Relaxed structures from a DFT study of a Ga vacancy near the interface of Al2O3 on GaN(0001)

They can include metastable forms and reference structures, such as a clean host or a free molecule. Learned potentials proposed many of the starting structures, and made any amorphous part.

A periodic cell (Al52Ga74H4N75O79, charge +3), relaxed in r2SCAN:
284
Lattice="11.4785 0 0 -0.4415 11.47 0 -0.3313 -0.3754 23.6772" pbc="T T T"
N 0.802 10.088 0.049
N 8.744 2.452 0.12
N 2.542 3.984 0.06
N 10.947 4.778 0.119
N 7.879 5.493 0.069
N 6.546 0.169 0.238
N 0.34 1.67 0.212
N 4.772 6.25 0.172
N 6.981 8.551 0.177
N 3.915 9.369 0.195
N 1.699 7.05 0.289
N 10.046 7.828 0.307
N 9.165 10.882 0.312
Ga 5.164 1.476 0.665
Ga 2.167 2.177 0.681
Ga 7.362 3.734 0.669
Ga 4.326 4.45 0.726
Ga 1.226 5.19 0.726
Ga 2.544 10.618 0.745
Ga 8.304 0.729 0.845
Ga 10.476 2.995 0.754
Ga 9.588 6.005 0.808
Ga 6.579 6.744 0.767
Ga 3.536 7.575 0.757
Ga 0.33 8.371 0.775
Ga 5.688 9.829 0.815
Ga 10.974 11.323 0.818
Ga 8.698 9.08 0.906
N 5.177 1.429 2.676
N 2.113 2.181 2.675
N 10.513 2.958 2.726
N 7.409 3.736 2.691
N 4.316 4.478 2.711
N 1.241 5.225 2.739
N 6.552 6.785 2.743
N 8.291 0.69 2.78
N 9.65 6.042 2.801
N 3.478 7.552 2.758
N 0.381 8.304 2.76
N 5.666 9.847 2.768
N 2.515 10.586 2.753
N 10.974 11.332 2.791
N 8.767 9.072 2.859
Ga 1.707 7.015 2.994
Ga 3.427 0.912 3.336
Ga 5.653 3.201 3.323
Ga 2.576 3.938 3.33
Ga 4.802 6.241 3.326
Ga 3.891 9.364 3.343
Ga 6.511 0.187 3.356
Ga 0.359 1.675 3.357
Ga 8.727 2.482 3.359
Ga 10.941 4.729 3.362
Ga 7.866 5.503 3.358
Ga 10.124 7.818 3.436
Ga 6.979 8.564 3.404
Ga 9.172 10.891 3.406
Ga 0.782 10.045 3.452
N 6.5 0.195 5.309
N 3.375 0.852 5.308
N 0.34 1.649 5.327
N 8.726 2.486 5.32
N 5.645 3.22 5.294
N 2.56 3.953 5.303
N 10.95 4.747 5.325
N 7.929 5.564 5.321
N 4.786 6.264 5.292
N 3.865 9.353 5.302
N 7.005 8.594 5.356
N 9.14 10.922 5.351
N 10.325 7.989 5.499
N 0.61 9.837 5.503
Ga 4.334 4.476 5.943
Ga 8.252 0.714 5.978
Ga 5.159 1.434 5.954
Ga 2.096 2.122 5.993
Ga 10.472 2.912 5.992
Ga 7.417 3.762 5.96
Ga 9.697 6.071 6.007
Ga 6.602 6.802 5.967
Ga 3.758 7.643 6.032
N 0.238 8.418 6.033
Ga 8.764 9.163 6.019
Ga 5.679 9.906 5.968
Ga 2.493 10.538 6.011
Ga 10.875 11.361 6.038
Ga 1.158 4.914 6.096
N 0.256 8.394 7.616
N 8.258 0.696 7.92
N 5.145 1.46 7.889
N 2.072 2.216 7.935
N 10.499 2.975 7.936
N 7.399 3.762 7.9
N 4.3 4.518 7.867
N 1.195 5.267 7.937
N 9.594 6.046 7.92
N 6.516 6.83 7.894
N 3.403 7.583 7.865
N 8.716 9.134 7.939
N 5.599 9.895 7.898
N 2.498 10.633 7.923
N 11.354 -0.057 7.963
Ga 5.627 3.235 8.519
Ga 4.761 6.283 8.518
Ga 1.617 7.101 8.451
Ga 10.008 7.83 8.541
Ga 6.94 8.636 8.543
Ga 6.484 0.223 8.577
Ga 3.404 0.945 8.598
Ga 8.712 2.47 8.566
Ga 2.585 3.975 8.577
Ga 10.852 4.759 8.619
Ga 7.819 5.543 8.578
Ga 3.842 9.4 8.566
Ga 0.74 10.128 8.569
Ga 9.148 10.919 8.621
Ga 0.322 1.696 8.659
N 5.614 3.265 10.434
N 4.754 6.334 10.412
N 1.653 7.065 10.434
N 6.46 0.267 10.507
N 3.375 0.935 10.532
N 8.725 2.471 10.489
N 2.583 3.997 10.501
N 7.793 5.556 10.521
N 10.059 7.783 10.481
N 6.96 8.685 10.456
N 3.83 9.387 10.472
N 0.765 10.02 10.518
N 9.185 10.912 10.544
N 0.324 1.65 10.627
N 10.856 4.762 10.554
Ga 1.206 5.251 10.987
Ga 7.376 3.738 11.068
Ga 4.364 4.566 11.091
Ga 6.485 6.888 11.093
Ga 3.452 7.602 11.072
Ga 8.75 9.129 11.098
Ga 5.608 9.944 11.089
Ga 8.248 0.692 11.209
Ga 5.12 1.533 11.188
Ga 2.103 2.225 11.207
Ga 10.459 2.942 11.174
Ga 0.313 8.252 11.236
Ga 2.504 10.618 11.202
Ga 9.518 6.05 11.278
Ga -0.534 11.28 11.307
H 8.263 0.624 12.737
O 1.11 5.067 12.81
O 6.56 7.415 12.84
O 7.31 3.371 12.875
O 4.787 4.799 12.909
O 3.852 7.524 12.865
O 9.072 8.956 12.907
O 5.289 10.04 12.882
O 4.746 1.961 12.954
O 1.834 2.478 13.021
O 10.4 3.032 13.085
O 9.027 6.149 13.118
O 0.225 7.852 13.111
O -0.252 10.706 13.08
O 2.522 10.827 13.062
Al 8.123 7.687 13.675
Al 5.607 3.319 13.761
Al 0.528 3.621 13.794
Al 5.269 8.434 13.817
Al 8.725 2.922 13.904
Al 4.039 6.091 13.905
Al 0.857 6.406 13.933
Al 4.115 10.963 13.969
Al 10.56 9.201 14.08
Al 1.125 11.104 14.315
Al 2.88 2.384 14.479
O 2.445 6.196 14.748
O 8.68 1.345 14.752
O -0.259 5.25 14.824
Al 9.358 5.756 14.906
O 6.959 8.655 14.85
O 5.574 0.495 15.01
O 4.135 3.6 14.983
O 4.23 9.464 14.974
O 5.072 6.9 15.056
O 9.647 7.64 15.089
O 3.111 0.707 15.154
O 0.457 0.758 15.218
O 6.678 2.994 15.221
O 8.984 4.051 15.181
O 0.698 9.566 15.21
O 9.445 10.268 15.209
O 1.398 3.131 15.329
Al 10.172 0.525 15.389
Al 7.056 1.191 15.6
O 7.536 5.977 15.643
Al 7.963 9.668 15.94
Al 6.5 7.348 16.125
Al 7.466 4.253 16.279
Al 4.541 0.857 16.501
Al 2.463 6.524 16.488
Al 0.657 2.029 16.641
Al -0.113 5.151 16.636
O 7.277 11.121 16.574
Al 4.331 3.972 16.713
Al 4.091 9.194 16.666
O 10.347 1.547 16.82
O 0.754 6.652 16.809
O 2.641 8.228 16.854
Al 0.962 8.983 16.868
O 9.756 5.849 16.968
Al 9.601 7.629 17.023
O 7.963 8.297 17.081
O 6.169 1.47 17.216
O 3.814 2.37 17.26
O 5.91 4.548 17.346
O 3.2 5.216 17.416
O 5.34 8.079 17.358
O 10.741 8.918 17.432
O 0.124 3.657 17.514
O 4.002 10.78 17.476
O 8.501 3.847 17.771
Al 9.508 2.458 18.041
Al 7.14 0.374 18.09
O 1.536 1.428 18.137
O 1.544 9.827 18.456
Al 9.062 5.376 18.705
O 8.493 1.18 18.779
Al 3.273 2.305 18.939
O 9.688 7.219 19.023
Al 5.078 7.687 19.066
Al 10.282 9.334 19.106
Al 1.546 -0.033 19.18
Al 5.888 4.637 19.167
O 5.916 10.801 19.271
O -0.619 11.047 19.294
Al 0.318 3.483 19.374
O 2.155 3.676 19.419
Al 2.923 5.334 19.375
O 4.647 6.017 19.433
O 1.649 6.645 19.443
O 8.699 10.132 19.407
Al 4.106 10.66 19.369
O 10.558 2.224 19.48
O 10.688 4.959 19.508
O 3.752 8.819 19.463
O 3.394 0.597 19.61
Al 1.94 8.45 19.647
Al 9.877 0.517 19.695
O 4.814 3.267 19.66
O 7.523 5.21 19.707
Al -0.21 6.681 19.841
Al 7.121 9.695 19.885
O 6.497 8.102 19.96
O 0.103 8.521 20.095
O 1.583 -0.29 21.142
O 0.528 3.603 21.327
O 3.036 5.16 21.319
O 3.991 10.629 21.345
O 9.35 0.639 21.437
O 6.731 2.055 21.358
Al 5.244 2.925 21.517
O 2.035 8.632 21.487
O 3.43 2.275 21.575
O 8.947 3.852 21.591
O 5.81 4.752 21.56
Al 7.598 5.125 21.627
O 10.798 6.332 21.593
Al 3.169 0.452 21.662
O 8.018 6.91 21.747
Al 0.474 9.588 21.749
O 7.247 9.76 21.664
Al 2.244 3.631 21.808
O 4.84 7.64 21.78
O 10.036 9.262 21.786
Al 8.347 2.126 21.898
Al 10.598 4.518 21.873
Al 6.637 8.071 21.892
Al 4.492 5.889 21.966
Al 3.669 9.004 21.989
Al 9.622 7.528 22.144
Al 8.775 10.48 22.153
H 6.247 -0.232 22.893
H -0.021 1.256 22.867
H 1.367 6.704 22.941
N 3.096 0.495 23.668
N 5.275 2.851 23.67

A periodic cell (Al52Ga74H4N75O79, charge +1, net moment 2 μB), relaxed in r2SCAN:
284
Lattice="11.4785 0 0 -0.4415 11.47 0 -0.3313 -0.3754 23.6772" pbc="T T T"
N 7.868 5.497 0.049
N 0.795 10.089 0.026
N 8.741 2.46 0.114
N 2.534 3.994 0.073
N 10.953 4.784 0.118
N 6.536 0.172 0.238
N 0.337 1.687 0.191
N 4.761 6.256 0.166
N 1.702 7.045 0.218
N 6.964 8.553 0.154
N 3.908 9.365 0.186
N 10.044 7.832 0.287
N 9.151 10.892 0.282
Ga 5.157 1.483 0.677
Ga 2.162 2.19 0.698
Ga 7.356 3.74 0.677
Ga 4.316 4.463 0.75
Ga 2.546 10.621 0.733
Ga 8.295 0.737 0.844
Ga 10.476 3.009 0.765
Ga 1.232 5.229 0.777
Ga 9.583 6.003 0.794
Ga 6.561 6.748 0.771
Ga 3.496 7.566 0.797
Ga 0.361 8.339 0.77
Ga 5.67 9.827 0.824
Ga 10.963 11.336 0.779
Ga 8.683 9.088 0.871
N 5.173 1.438 2.677
N 2.111 2.189 2.676
N 10.506 2.971 2.725
N 7.402 3.744 2.689
N 4.312 4.487 2.719
N 1.238 5.243 2.716
N 6.545 6.79 2.737
N 3.459 7.555 2.731
N 0.389 8.302 2.705
N 2.528 10.602 2.721
N 10.949 11.366 2.735
N 8.279 0.702 2.775
N 9.636 6.033 2.768
N 8.734 9.098 2.806
N 5.652 9.853 2.768
Ga 3.419 0.918 3.346
Ga 5.644 3.215 3.336
Ga 10.103 7.832 3.304
Ga 0.772 10.07 3.324
Ga 6.501 0.187 3.365
Ga 0.355 1.69 3.353
Ga 8.727 2.493 3.367
Ga 2.555 3.965 3.358
Ga 10.963 4.748 3.376
Ga 7.861 5.514 3.364
Ga 4.776 6.269 3.357
Ga 1.697 7.021 3.351
Ga 6.966 8.569 3.401
Ga 3.873 9.338 3.36
Ga 9.165 10.9 3.388
N 1.831 6.875 5.249
N 6.495 0.182 5.316
N 3.362 0.845 5.315
N 0.339 1.65 5.322
N 8.74 2.492 5.326
N 5.654 3.215 5.303
N 2.552 3.936 5.323
N 10.968 4.753 5.336
N 7.937 5.582 5.325
N 4.804 6.28 5.317
N 10.305 8.063 5.325
N 3.859 9.33 5.318
N 0.543 9.861 5.332
N 9.134 10.932 5.337
N 7.009 8.598 5.352
N 0.136 8.525 5.634
Ga 5.152 1.426 5.948
Ga 4.322 4.492 5.923
Ga 8.248 0.72 5.967
Ga 2.094 2.167 5.983
Ga 10.509 2.959 5.98
Ga 7.428 3.773 5.952
Ga 1.246 5.233 6.001
Ga 9.721 6.079 5.977
Ga 6.562 6.806 5.959
Ga 3.454 7.546 5.962
Ga 8.757 9.168 5.995
Ga 5.635 9.87 5.959
Ga 2.489 10.517 5.984
Ga 10.874 11.372 6.016
N 8.285 0.675 7.917
N 5.15 1.44 7.892
N 2.084 2.202 7.939
N 10.525 2.945 7.939
N 7.425 3.765 7.899
N 4.308 4.515 7.866
N 9.662 6.085 7.912
N 6.538 6.824 7.898
N 3.38 7.579 7.906
N 8.818 9.086 7.931
N 5.635 9.874 7.903
N 2.471 10.572 7.917
N 1.209 5.302 7.965
N -0.509 11.322 7.957
Ga 8.735 2.461 8.546
Ga 5.633 3.237 8.497
Ga 2.569 3.991 8.549
Ga 4.753 6.302 8.493
Ga 6.998 8.614 8.523
Ga 3.861 9.353 8.545
Ga 6.5 0.204 8.559
Ga 3.393 0.911 8.58
Ga 0.351 1.648 8.641
Ga 10.914 4.749 8.586
Ga 7.863 5.559 8.555
Ga 1.596 7.132 8.59
Ga 10.181 7.833 8.627
Ga 9.184 10.889 8.602
Ga 0.75 9.965 8.652
N 5.632 3.257 10.42
N 4.782 6.326 10.409
N 6.998 8.673 10.446
N 6.482 0.253 10.499
N 3.392 0.918 10.529
N 8.739 2.456 10.478
N 2.599 3.978 10.503
N 7.826 5.543 10.511
N 3.855 9.379 10.477
N 9.213 10.894 10.537
N 0.342 1.63 10.626
N 10.876 4.744 10.552
N 1.691 7.039 10.577
N 10.083 7.762 10.569
N 0.796 10.01 10.607
Ga 7.392 3.727 11.046
Ga 1.225 5.22 11.01
Ga 10.473 2.928 11.148
Ga 4.379 4.559 11.069
Ga 6.515 6.873 11.071
Ga 3.491 7.59 11.091
Ga 8.774 9.117 11.111
Ga 5.635 9.926 11.063
Ga 8.27 0.678 11.185
Ga 5.141 1.525 11.162
Ga 2.122 2.213 11.205
Ga 2.541 10.611 11.217
Ga 9.54 6.02 11.287
Ga 0.345 8.238 11.311
Ga -0.515 11.274 11.319
H 8.294 0.618 12.716
O 1.097 5.035 12.838
O 6.592 7.391 12.831
O 4.784 1.946 12.932
O 7.317 3.376 12.866
O 4.777 4.784 12.906
O 3.887 7.511 12.888
O 9.08 8.967 12.933
O 5.338 10 12.875
O 1.832 2.457 13.038
O 10.392 3.007 13.078
O 9.04 6.133 13.137
O -0.247 10.712 13.105
O 2.559 10.835 13.093
O 0.23 7.856 13.194
Al 5.604 3.312 13.739
Al 8.147 7.674 13.673
Al 0.506 3.593 13.794
Al 5.302 8.386 13.809
Al 8.721 2.907 13.888
Al 4.035 6.068 13.916
Al 4.17 10.897 13.939
Al 0.844 6.376 13.956
Al 10.572 9.207 14.096
Al 1.136 11.145 14.319
Al 2.844 2.405 14.519
O 8.654 1.331 14.747
O -0.286 5.229 14.832
O 2.438 6.194 14.762
Al 9.345 5.736 14.92
O 6.969 8.625 14.855
O 5.534 0.479 15.005
O 4.121 3.602 14.987
O 4.257 9.425 14.972
O 5.089 6.86 15.059
O 9.648 7.627 15.107
O 3.045 0.748 15.213
O 0.419 0.79 15.181
O 6.656 2.981 15.216
O 8.977 4.019 15.185
O 0.712 9.63 15.24
O 9.443 10.252 15.229
Al 10.145 0.51 15.375
O 1.364 3.149 15.354
Al 7.024 1.177 15.588
O 7.534 5.947 15.652
Al 7.958 9.646 15.949
Al 6.503 7.321 16.129
Al 7.46 4.225 16.285
Al 4.499 0.847 16.496
Al 2.431 6.502 16.508
Al 0.628 1.988 16.638
Al -0.148 5.08 16.638
O 7.249 11.099 16.56
Al 4.338 3.968 16.718
Al 4.077 9.167 16.662
O 10.324 1.465 16.84
O 2.597 8.224 16.849
O 0.747 6.529 16.877
Al 0.977 9.089 16.893
O 9.736 5.829 16.966
Al 9.617 7.614 17.026
O 7.968 8.276 17.088
O 6.146 1.451 17.203
O 3.809 2.374 17.273
O 5.917 4.53 17.359
O 3.222 5.216 17.416
O 5.329 8.058 17.35
O 10.765 8.905 17.44
O 0.017 3.574 17.513
O 3.978 10.761 17.459
O 8.498 3.826 17.773
Al 9.541 2.458 18.034
Al 7.136 0.374 18.079
O 1.51 1.402 18.122
O 1.555 9.855 18.477
Al 9.058 5.363 18.699
O 8.486 1.187 18.765
Al 3.293 2.319 18.96
O 9.693 7.224 19.011
Al 5.071 7.678 19.063
Al 10.267 9.31 19.118
Al 1.53 -0.019 19.204
Al 5.889 4.636 19.186
O 5.901 10.799 19.253
O -0.632 11.027 19.31
Al 0.309 3.47 19.384
O 2.137 3.677 19.365
Al 2.925 5.323 19.375
O 4.647 6.011 19.425
O 3.747 8.814 19.431
O 8.679 10.126 19.368
Al 4.088 10.656 19.358
O 10.556 2.204 19.501
O 10.7 4.96 19.464
O 1.667 6.644 19.456
O 3.393 0.606 19.602
Al 1.942 8.448 19.65
Al 9.859 0.505 19.683
O 4.809 3.269 19.666
O 7.528 5.209 19.705
Al -0.2 6.67 19.822
O 6.495 8.096 19.941
Al 7.106 9.691 19.867
O 0.11 8.509 20.084
O 1.579 -0.276 21.139
O 6.728 2.074 21.35
O 0.534 3.616 21.315
O 3.041 5.14 21.306
O 3.979 10.625 21.328
O 9.324 0.634 21.418
Al 5.239 2.934 21.546
O 5.806 4.762 21.54
O 2.038 8.651 21.472
O 3.413 2.283 21.559
O 8.955 3.856 21.581
Al 7.598 5.128 21.642
O 10.783 6.321 21.564
O 7.232 9.76 21.64
Al 3.167 0.457 21.672
O 8.013 6.917 21.729
O 4.828 7.639 21.75
O 10.02 9.263 21.745
Al 0.473 9.594 21.75
Al 8.344 2.132 21.899
Al 2.237 3.638 21.855
Al 10.603 4.518 21.904
Al 6.626 8.069 21.885
Al 4.481 5.891 21.978
Al 3.665 9.004 22.003
Al 9.62 7.526 22.133
Al 8.757 10.479 22.136
H -0.014 1.296 22.846
H 6.235 -0.231 22.893
H 1.384 6.684 22.875
N 3.093 0.506 23.657
N 5.266 2.86 23.662

A periodic cell (Al52Ga74H4N75O79, charge +3), relaxed in r2SCAN:
284
Lattice="11.4785 0 0 -0.4415 11.47 0 -0.3313 -0.3754 23.6772" pbc="T T T"
N 0.787 10.114 0.024
N 8.718 2.475 0.11
N 2.505 4.022 0.081
N 10.942 4.789 0.111
N 7.819 5.503 0.053
N 6.511 0.181 0.228
N 0.322 1.699 0.174
N 4.719 6.28 0.199
N 6.921 8.564 0.159
N 3.872 9.362 0.198
N 1.675 7.063 0.25
N 9.129 10.92 0.271
N 10.019 7.844 0.394
Ga 5.133 1.496 0.655
Ga 2.143 2.208 0.682
Ga 10.461 3.007 0.743
Ga 7.319 3.737 0.657
Ga 4.288 4.475 0.747
Ga 9.539 5.948 0.747
Ga 2.534 10.651 0.734
Ga 8.267 0.754 0.828
Ga 1.207 5.253 0.796
Ga 6.521 6.759 0.77
Ga 3.454 7.581 0.845
Ga 0.388 8.395 0.775
Ga 8.608 9.153 0.833
Ga 5.626 9.845 0.816
Ga 10.95 11.355 0.769
N 5.167 1.452 2.659
N 2.094 2.219 2.668
N 10.485 2.979 2.709
N 7.374 3.739 2.676
N 4.284 4.503 2.724
N 6.493 6.798 2.748
N 2.522 10.637 2.695
N 10.93 11.391 2.711
N 8.263 0.704 2.768
N 1.204 5.301 2.779
N 9.584 5.997 2.758
N 3.365 7.568 2.819
N 0.347 8.366 2.75
N 8.679 9.121 2.808
N 5.617 9.863 2.766
Ga 10.036 7.821 2.856
Ga 6.483 0.199 3.348
Ga 3.415 0.946 3.33
Ga 0.343 1.702 3.338
Ga 8.708 2.496 3.339
Ga 5.615 3.22 3.314
Ga 2.531 3.985 3.345
Ga 7.796 5.503 3.33
Ga 10.932 4.737 3.36
Ga 4.717 6.28 3.363
Ga 1.586 7.086 3.442
Ga 6.912 8.576 3.378
Ga 3.831 9.377 3.365
Ga 0.778 10.155 3.432
Ga 9.173 10.922 3.356
N 6.515 0.185 5.31
N 3.438 0.949 5.296
N 0.343 1.698 5.306
N 8.73 2.491 5.312
N 5.628 3.236 5.286
N 2.533 3.993 5.317
N 10.944 4.724 5.329
N 7.826 5.535 5.299
N 4.713 6.307 5.329
N 6.951 8.583 5.335
N 3.844 9.355 5.327
N 0.796 10.173 5.303
N 9.187 10.918 5.318
N 1.498 7.115 5.557
Ga 5.177 1.452 5.94
Ga 4.307 4.5 5.935
Ga 2.491 10.626 5.936
Ga 8.264 0.728 5.952
Ga 2.107 2.178 5.961
Ga 10.506 2.896 5.978
Ga 7.365 3.709 5.952
Ga 1.209 5.154 6.048
Ga 6.497 6.798 5.964
Ga 3.432 7.607 6.01
Ga 8.515 9.343 6.043
Ga 5.58 9.899 5.958
Ga -0.481 11.348 5.957
Ga 9.532 5.699 6.055
N 0.377 7.697 6.214
N 0.41 7.864 7.483
N -0.062 -0.109 7.933
N 8.316 0.652 7.901
N 5.203 1.436 7.888
N 2.113 2.165 7.928
N 10.524 2.934 7.934
N 7.429 3.724 7.895
N 4.332 4.493 7.874
N 9.608 5.969 7.91
N 6.569 6.798 7.894
N 3.494 7.562 7.929
N 8.797 9.078 7.883
N 5.659 9.87 7.898
N 2.569 10.607 7.907
N 1.242 5.178 7.981
Ga 5.652 3.214 8.518
Ga 4.812 6.264 8.517
Ga 10.056 7.744 8.498
Ga 6.971 8.591 8.539
Ga 6.535 0.193 8.565
Ga 3.469 0.934 8.588
Ga 0.363 1.685 8.643
Ga 8.746 2.435 8.56
Ga 2.617 3.917 8.572
Ga 10.93 4.701 8.628
Ga 7.824 5.496 8.596
Ga 1.811 6.939 8.575
Ga 3.898 9.357 8.568
Ga 9.22 10.895 8.601
Ga 0.884 10.327 8.688
N 5.656 3.239 10.431
N 4.81 6.301 10.423
N 10.119 7.746 10.435
N 7.019 8.652 10.445
N 6.515 0.239 10.499
N 3.42 0.904 10.532
N 8.763 2.436 10.484
N 2.63 3.953 10.514
N 7.838 5.522 10.529
N 1.723 7.013 10.514
N 3.885 9.365 10.485
N 9.241 10.873 10.518
N 0.365 1.62 10.624
N 10.897 4.728 10.565
N 0.822 9.999 10.556
Ga 1.253 5.192 11.017
Ga 7.414 3.7 11.07
Ga 4.406 4.536 11.095
Ga 6.532 6.854 11.104
Ga 3.525 7.579 11.094
Ga 8.807 9.093 11.076
Ga 5.665 9.92 11.087
Ga 8.297 0.656 11.199
Ga 5.173 1.505 11.178
Ga 2.15 2.191 11.224
Ga 10.491 2.909 11.178
Ga 0.363 8.209 11.237
Ga 2.584 10.595 11.238
Ga 9.563 6.013 11.282
Ga -0.503 11.269 11.331
H 8.355 0.565 12.726
O 1.124 5.03 12.832
O 6.607 7.405 12.841
O 4.799 1.921 12.938
O 7.335 3.342 12.874
O 4.818 4.776 12.918
O 3.91 7.518 12.882
O 9.122 8.938 12.885
O 5.341 10.03 12.881
O 1.848 2.445 13.038
O 10.414 3.006 13.09
O 9.067 6.136 13.115
O 0.25 7.833 13.108
O -0.217 10.703 13.089
O 2.562 10.814 13.088
Al 8.168 7.682 13.679
Al 5.62 3.289 13.76
Al 0.532 3.598 13.806
Al 5.314 8.422 13.825
Al 8.739 2.91 13.912
Al 4.079 6.077 13.909
Al 0.877 6.387 13.939
Al 4.166 10.947 13.964
Al 10.588 9.198 14.086
Al 1.153 11.105 14.345
Al 2.863 2.375 14.518
O 2.475 6.188 14.732
O 8.68 1.333 14.751
O -0.245 5.242 14.832
O 6.986 8.65 14.844
Al 9.376 5.746 14.917
O 5.573 0.5 15.021
O 4.141 3.572 14.983
O 4.276 9.458 14.977
O 5.103 6.885 15.065
O 9.652 7.638 15.083
O 3.098 0.705 15.181
O 0.46 0.752 15.231
O 6.688 2.991 15.222
O 8.992 4.043 15.185
O 0.704 9.553 15.209
O 9.451 10.268 15.198
O 1.393 3.129 15.344
Al 10.176 0.524 15.394
Al 7.059 1.192 15.608
O 7.559 5.977 15.654
Al 7.972 9.672 15.938
Al 6.519 7.349 16.135
Al 7.465 4.255 16.281
Al 4.536 0.861 16.512
Al 2.493 6.538 16.466
Al -0.087 5.176 16.642
O 7.278 11.119 16.578
Al 0.651 2.036 16.656
Al 4.325 3.97 16.713
Al 4.11 9.205 16.67
O 10.341 1.568 16.813
O 0.769 6.703 16.756
O 2.665 8.237 16.84
Al 0.961 8.935 16.861
O 9.778 5.852 16.967
Al 9.597 7.626 17.03
O 7.965 8.304 17.082
O 6.169 1.474 17.219
O 3.808 2.373 17.269
O 5.905 4.55 17.34
O 3.186 5.215 17.395
O 5.353 8.087 17.359
O 10.732 8.918 17.425
O 0.124 3.68 17.521
O 4.003 10.786 17.481
O 8.496 3.864 17.775
Al 9.502 2.474 18.037
Al 7.135 0.376 18.094
O 1.529 1.433 18.14
O 1.527 9.817 18.444
Al 9.053 5.385 18.715
O 8.491 1.19 18.766
Al 3.265 2.319 18.952
O 9.671 7.218 19.013
Al 5.062 7.691 19.063
Al 10.277 9.354 19.091
Al 1.541 -0.034 19.169
Al 5.868 4.651 19.165
O 5.911 10.801 19.272
O -0.632 11.065 19.27
Al 0.313 3.502 19.382
O 2.142 3.694 19.397
Al 2.902 5.345 19.375
O 4.622 6.023 19.402
O 1.618 6.655 19.428
O 3.739 8.825 19.447
O 8.693 10.137 19.417
Al 4.099 10.662 19.38
O 10.551 2.241 19.474
O 10.672 4.972 19.532
O 3.389 0.603 19.608
Al 1.926 8.458 19.643
Al 9.873 0.538 19.689
O 4.8 3.281 19.659
O 7.503 5.224 19.709
Al -0.239 6.701 19.862
Al 7.112 9.685 19.874
O 6.488 8.093 19.953
O 0.077 8.537 20.096
O 1.567 -0.285 21.121
O 0.518 3.617 21.322
O 3.009 5.178 21.317
O 3.966 10.627 21.347
O 9.327 0.661 21.42
O 6.708 2.093 21.354
Al 5.214 2.953 21.522
O 2.015 8.636 21.473
O 3.396 2.299 21.56
O 8.929 3.877 21.593
O 5.772 4.786 21.558
Al 7.566 5.141 21.624
O 10.77 6.356 21.614
Al 3.147 0.467 21.656
Al 0.46 9.597 21.744
O 7.221 9.764 21.651
Al 2.221 3.657 21.843
O 8.006 6.927 21.77
O 4.811 7.646 21.762
O 10.01 9.261 21.805
Al 8.326 2.15 21.891
Al 10.588 4.534 21.869
Al 6.605 8.075 21.879
Al 4.448 5.909 22.001
Al 3.639 9.003 22.005
Al 8.748 10.497 22.116
Al 9.603 7.543 22.2
H -0.025 1.311 22.828
H 6.211 -0.229 22.883
H 1.372 6.703 22.906
N 3.071 0.526 23.645
N 5.234 2.876 23.66
